Relaxed structures: I4/mmm MoSi2(001) on Fm-3m CaO(100)

9 cells of MoSi2(001) on 8 of CaO(100), with [010] along [001]; the film is strained by −0.1% and −0.1% in the plane and +0.3% along its normal. The learned potential PET-MAD placed the film on the substrate, for up to three pairs of terminations. DFT then relaxed up to 6 Å on each side of the interface, with the rest of the substrate held and the rest of the film rigid, and the same atoms of each slab alone.

The interface (64 Ca, 27 Mo, 64 O and 54 Si atoms), relaxed in r2SCAN+rVV10:
209
Lattice="6.7783 6.7783 0 -6.7783 6.7783 0 0 0 43.2" pbc="T T F"
O -0.001 3.386 6.793
Ca -1.694 5.081 6.762
Ca 1.696 5.081 6.762
O -3.39 6.775 6.793
O -0.001 6.775 6.793
O 3.389 6.775 6.793
Ca -5.083 8.47 6.762
Ca -1.694 8.47 6.762
Ca 1.696 8.47 6.762
Ca 5.085 8.47 6.762
O -3.39 10.165 6.793
O -0.001 10.165 6.793
O 3.389 10.165 6.793
Ca -1.694 11.859 6.762
Ca 1.696 11.859 6.762
O -0.001 13.554 6.793
O -1.695 1.694 9.137
O 1.694 1.694 9.137
Ca -3.388 3.388 9.127
Ca 0.001 3.388 9.127
O -5.085 5.084 9.137
O -1.695 5.084 9.137
O 1.694 5.084 9.137
O 5.083 5.084 9.137
Ca -6.778 6.777 9.127
Ca -3.389 6.777 9.127
Ca 0.001 6.777 9.127
Ca 3.39 6.777 9.127
O -1.695 8.473 9.137
O 1.694 8.473 9.137
Ca -3.388 10.166 9.127
Ca 0.001 10.166 9.127
O 0 0 11.519
Ca -1.695 1.695 11.519
Ca 1.695 1.695 11.519
O -3.389 3.389 11.519
O 0 3.389 11.519
O 3.389 3.389 11.519
Ca -5.084 5.084 11.519
Ca -1.695 5.084 11.519
Ca 1.695 5.084 11.519
Ca 5.084 5.084 11.519
O -3.389 6.778 11.519
O 0 6.778 11.519
O 3.389 6.778 11.519
Ca -1.695 8.473 11.519
Ca 1.695 8.473 11.519
O 0 10.168 11.519
Ca 0 0 13.916
O -1.695 1.695 13.916
O 1.695 1.695 13.916
Ca -3.389 3.389 13.916
Ca 0 3.389 13.916
Ca 3.389 3.389 13.916
O -5.084 5.084 13.916
O -1.695 5.084 13.916
O 1.695 5.084 13.916
O 5.084 5.084 13.916
Ca -3.389 6.778 13.916
Ca 0 6.778 13.916
Ca 3.389 6.778 13.916
O -1.695 8.473 13.916
O 1.695 8.473 13.916
Ca 0 10.168 13.916
O 0 0 16.312
Ca -1.695 1.695 16.312
Ca 1.695 1.695 16.312
O -3.389 3.389 16.312
O 0 3.389 16.312
O 3.389 3.389 16.312
Ca -5.084 5.084 16.312
Ca -1.695 5.084 16.312
Ca 1.695 5.084 16.312
Ca 5.084 5.084 16.312
O -3.389 6.778 16.312
O 0 6.778 16.312
O 3.389 6.778 16.312
Ca -1.695 8.473 16.312
Ca 1.695 8.473 16.312
O 0 10.168 16.312
Ca 0 0 18.709
O -1.695 1.695 18.709
O 1.695 1.695 18.709
Ca -3.389 3.389 18.709
Ca 0 3.389 18.709
Ca 3.389 3.389 18.709
O -5.084 5.084 18.709
O -1.695 5.084 18.709
O 1.695 5.084 18.709
O 5.084 5.084 18.709
Ca -3.389 6.778 18.709
Ca 0 6.778 18.709
Ca 3.389 6.778 18.709
O -1.695 8.473 18.709
O 1.695 8.473 18.709
Ca 0 10.168 18.709
Ca -5.058 5.084 21.01
Ca 5.057 5.084 21.01
Ca -1.696 1.712 21.104
Ca 1.695 1.712 21.103
O 0 3.372 21.074
Ca -1.672 5.084 21.11
Ca 1.671 5.084 21.11
O -3.428 6.75 21.113
O -0.001 6.796 21.074
O 3.427 6.75 21.113
Ca -1.696 8.456 21.103
Ca 1.695 8.456 21.104
O -3.351 10.196 21.113
O 3.35 10.196 21.113
O -0.001 10.258 21.184
O 0 13.467 21.184
O -5.085 8.434 23.34
O 5.084 8.434 23.341
O -1.695 8.513 23.341
O 1.692 8.513 23.341
O -1.708 5.084 23.351
O 1.706 5.084 23.351
Ca 0 0.183 23.572
Ca -3.286 3.332 23.573
Ca 3.284 3.332 23.573
Ca -0.001 3.434 23.622
Ca -0.001 6.734 23.623
Ca -3.285 6.837 23.572
Ca 3.284 6.837 23.573
Ca -0.001 9.986 23.572
O -4.837 5.085 24.417
O 4.833 5.084 24.416
Si -4.753 5.085 26.122
Si 4.748 5.084 26.121
Si -0.004 0.59 26.41
Si -2.246 2.814 26.419
Si 2.238 2.814 26.42
Si -0.003 5.085 26.39
Si -2.246 7.356 26.419
Si 2.238 7.355 26.419
Si -0.004 9.58 26.41
Mo -0.004 2.83 27.613
Mo -2.297 5.085 27.578
Mo 2.289 5.084 27.578
Mo -4.531 7.328 27.577
Mo -0.004 7.34 27.612
Mo 4.523 7.327 27.576
Mo -2.255 9.621 27.576
Mo 2.248 9.621 27.577
Mo -0.003 11.863 27.634
Si -0.004 0.553 28.874
Si -2.278 2.829 28.87
Si 2.27 2.829 28.871
Si -4.52 5.085 28.858
Si -0.003 5.085 28.862
Si 4.513 5.085 28.858
Si -2.278 7.34 28.87
Si 2.27 7.34 28.87
Si -0.004 9.617 28.874
Si -0.004 2.825 30.178
Si -2.264 5.085 30.172
Si 2.257 5.085 30.172
Si -4.527 7.34 30.174
Si -0.004 7.344 30.178
Si 4.52 7.339 30.174
Si -2.258 9.608 30.174
Si 2.251 9.608 30.174
Si -0.004 11.863 30.188
Mo -0.004 0.566 31.476
Mo -2.263 2.825 31.476
Mo 2.256 2.825 31.476
Mo -4.522 5.085 31.476
Mo -0.004 5.085 31.476
Mo 4.515 5.085 31.476
Mo -2.263 7.344 31.476
Mo 2.256 7.344 31.476
Mo -0.004 9.604 31.476
Si -0.003 2.825 32.748
Si -2.263 5.084 32.748
Si 2.256 5.084 32.748
Si -4.522 7.344 32.748
Si -0.003 7.344 32.748
Si 4.516 7.344 32.748
Si -2.263 9.603 32.748
Si 2.256 9.603 32.748
Si -0.003 11.863 32.748
Si -0.002 0.565 34.052
Si -2.261 2.824 34.052
Si 2.257 2.824 34.052
Si -4.521 5.083 34.052
Si -0.002 5.083 34.052
Si 4.517 5.084 34.052
Si -2.261 7.343 34.052
Si 2.257 7.343 34.052
Si -0.002 9.602 34.052
Mo -0.004 2.824 35.309
Mo -2.263 5.083 35.309
Mo 2.256 5.083 35.309
Mo -4.523 7.343 35.309
Mo -0.004 7.343 35.309
Mo 4.515 7.343 35.309
Mo -2.263 9.602 35.309
Mo 2.256 9.602 35.309
Mo -0.004 11.862 35.309
Si -0.001 0.564 36.551
Si -2.261 2.823 36.551
Si 2.258 2.823 36.551
Si -4.52 5.083 36.551
Si -0.001 5.083 36.551
Si 4.518 5.083 36.551
Si -2.261 7.342 36.551
Si 2.258 7.342 36.551
Si -0.001 9.602 36.551

The strained slab of I4/mmm MoSi2(001) alone (27 Mo and 54 Si atoms), relaxed in r2SCAN+rVV10:
81
Lattice="6.7783 6.7783 0 -6.7783 6.7783 0 0 0 24" pbc="T T F"
Si -0.008 0.566 6.927
Si -2.267 2.826 6.927
Si 2.252 2.826 6.927
Si -4.527 5.085 6.927
Si -0.008 5.085 6.927
Si 4.511 5.085 6.927
Si -2.267 7.345 6.927
Si 2.252 7.345 6.927
Si -0.008 9.604 6.927
Mo -0.008 2.826 8.115
Mo -2.267 5.085 8.115
Mo 2.251 5.085 8.115
Mo -4.527 7.345 8.115
Mo -0.008 7.345 8.115
Mo 4.511 7.345 8.115
Mo -2.267 9.604 8.115
Mo 2.252 9.604 8.115
Mo -0.008 11.864 8.115
Si -0.008 0.566 9.405
Si -2.268 2.826 9.405
Si 2.251 2.826 9.405
Si -4.527 5.085 9.405
Si -0.008 5.085 9.405
Si 4.511 5.085 9.405
Si -2.268 7.345 9.405
Si 2.251 7.345 9.405
Si -0.008 9.604 9.405
Si -0.009 2.826 10.702
Si -2.268 5.085 10.702
Si 2.251 5.085 10.702
Si -4.528 7.345 10.702
Si -0.009 7.345 10.702
Si 4.51 7.345 10.702
Si -2.268 9.604 10.702
Si 2.251 9.604 10.702
Si -0.009 11.863 10.702
Mo -0.009 0.566 12.003
Mo -2.268 2.825 12.003
Mo 2.25 2.825 12.003
Mo -4.528 5.085 12.003
Mo -0.009 5.085 12.003
Mo 4.51 5.085 12.003
Mo -2.268 7.344 12.003
Mo 2.251 7.344 12.003
Mo -0.009 9.604 12.003
Si -0.009 2.825 13.275
Si -2.268 5.085 13.275
Si 2.251 5.085 13.275
Si -4.528 7.344 13.275
Si -0.009 7.344 13.275
Si 4.51 7.344 13.275
Si -2.268 9.604 13.275
Si 2.251 9.604 13.275
Si -0.009 11.863 13.275
Si -0.007 0.565 14.579
Si -2.267 2.825 14.579
Si 2.252 2.825 14.579
Si -4.526 5.084 14.579
Si -0.007 5.084 14.579
Si 4.511 5.084 14.579
Si -2.267 7.343 14.579
Si 2.252 7.343 14.579
Si -0.007 9.603 14.579
Mo -0.009 2.824 15.836
Mo -2.269 5.084 15.836
Mo 2.25 5.084 15.836
Mo -4.528 7.343 15.836
Mo -0.009 7.343 15.836
Mo 4.51 7.343 15.836
Mo -2.269 9.603 15.836
Mo 2.25 9.603 15.836
Mo -0.009 11.862 15.836
Si -0.007 0.564 17.078
Si -2.266 2.824 17.078
Si 2.253 2.824 17.078
Si -4.526 5.083 17.078
Si -0.007 5.083 17.078
Si 4.512 5.083 17.078
Si -2.266 7.343 17.078
Si 2.253 7.343 17.078
Si -0.007 9.602 17.078
